Relaxed structures: β-Ga2O3/β-Al0.75In0.5Ga0.75O3 on β-In0.25Ga1.75O3(010)

Each layer is strained to the substrate's lattice, and an alloy is one ordered cell. In a superlattice, the layers' middles were held while the interfaces relaxed.

A superlattice of the two layers (Al11Ga38In7O84), relaxed in r2SCAN:
140
Lattice="5.861 0 0 -2.866 12.1013 0 0 0 21.3674" pbc="T T T"
O 0.117 6.016 0.025
O 2.912 6.208 0.028
Al 4.386 1.026 0.085
O 0.132 1.827 0.103
O 2.795 1.919 0.073
O 0.211 10.064 0.071
O 2.788 10.225 0.106
Ga -1.41 11.017 0.053
O -1.263 8.112 1.406
O 1.498 3.76 1.542
O 4.388 3.992 1.536
Ga 0.061 4.939 1.528
Ga 2.987 7.271 1.515
O 1.457 8.319 1.474
O 4.351 0.071 1.583
Al 1.33 1.802 1.598
Al 1.613 10.298 1.586
O -1.361 12.065 1.56
Al 4.38 1.021 3.102
O 0.152 1.779 3.107
O 2.771 1.892 3.086
In 2.99 4.079 3.074
O 0.154 5.89 3.109
O 2.935 6.252 3.069
In 0.017 8.023 3.056
O 0.271 10.196 3.096
O 2.784 10.263 3.1
Ga -1.406 11.06 3.095
O 4.366 0.109 4.635
Al 1.304 1.769 4.635
O 1.479 3.715 4.635
O 4.354 3.954 4.635
Ga 0.034 4.873 4.635
Ga 2.971 7.226 4.635
O -1.352 8.164 4.635
O 1.515 8.369 4.635
Al 1.653 10.359 4.635
O -1.366 12.055 4.635
Al 4.382 1.015 6.18
O 0.153 1.776 6.18
O 2.771 1.875 6.18
In 2.977 4.038 6.18
O 0.126 5.883 6.18
O 2.892 6.21 6.18
In 0.033 8.04 6.18
O 0.277 10.212 6.18
O 2.78 10.303 6.18
Ga -1.399 11.066 6.18
O 4.359 0.086 7.707
Al 1.323 1.789 7.693
O 1.5 3.727 7.734
O 4.345 3.958 7.74
Ga 0.039 4.86 7.719
Ga 2.97 7.242 7.718
O -1.345 8.171 7.741
O 1.496 8.358 7.734
Al 1.642 10.326 7.709
O -1.365 12.06 7.727
Al 4.379 1.016 9.219
O 0.125 1.824 9.194
O 2.794 1.915 9.23
O 2.781 10.244 9.245
Ga -1.409 11.038 9.25
In 3.01 4.097 9.322
O 0.1 5.856 9.265
O 2.906 6.248 9.267
In 0.006 7.992 9.319
O 0.266 10.169 9.264
O 4.355 0.056 10.722
Ga 1.337 1.841 10.746
Al 1.612 10.277 10.757
O -1.348 12.037 10.793
O 1.555 3.865 10.891
Ga 0.026 4.927 10.861
Ga 2.967 7.198 10.855
O 1.455 8.287 10.889
O 4.308 4.026 10.961
O -1.302 8.084 10.953
O 2.776 10.222 12.244
Ga 4.387 1.063 12.274
O 0.167 1.907 12.298
O 2.806 2.073 12.331
O 0.105 6.044 12.321
O 2.897 6.075 12.316
O 0.204 10.046 12.277
Ga -1.416 11 12.303
Ga 3.018 4.087 12.383
Ga -0.01 8.023 12.374
O 4.337 0.052 13.82
Ga 1.39 1.885 13.811
O 1.606 3.94 13.835
Ga 0.027 4.969 13.824
Ga 2.975 7.137 13.824
O -1.267 8.032 13.849
O 1.394 8.173 13.83
Ga 1.607 10.218 13.807
O -1.356 12.039 13.823
O 4.265 4.092 13.857
Ga 4.405 1.095 15.337
O 0.172 1.966 15.337
O 2.816 2.105 15.337
Ga 3.029 4.136 15.337
O 0.085 6.008 15.337
O 2.91 6.093 15.337
Ga -0.034 7.965 15.337
O 0.18 9.996 15.337
O 2.823 10.136 15.337
Ga -1.41 11.006 15.337
O 4.343 0.043 16.845
Ga 1.399 1.914 16.845
O 1.612 3.946 16.845
O 4.256 4.085 16.845
Ga 0.023 4.955 16.845
Ga 2.972 7.146 16.845
O -1.261 8.016 16.845
O 1.383 8.155 16.845
Ga 1.596 10.187 16.845
O -1.348 12.058 16.845
Ga 3.021 4.113 18.312
O 0.114 6.048 18.332
Ga -0.022 8 18.336
Ga 4.388 1.078 18.38
O 0.174 1.908 18.363
O 2.806 2.088 18.356
O 2.915 6.106 18.371
O 0.185 10.015 18.357
O 2.809 10.151 18.378
Ga -1.414 11.006 18.352
O 4.34 4.06 19.716
O 1.549 3.891 19.785
Ga 0.042 5.004 19.835
O -1.235 8.054 19.846
O 4.347 0.087 19.943
Ga 1.335 1.844 19.913
Ga 2.989 7.203 19.853
O 1.395 8.204 19.873
Ga 1.607 10.246 19.913
O -1.356 12.019 19.877
In 3.028 4.085 21.338
Ga 0.009 8.033 21.335
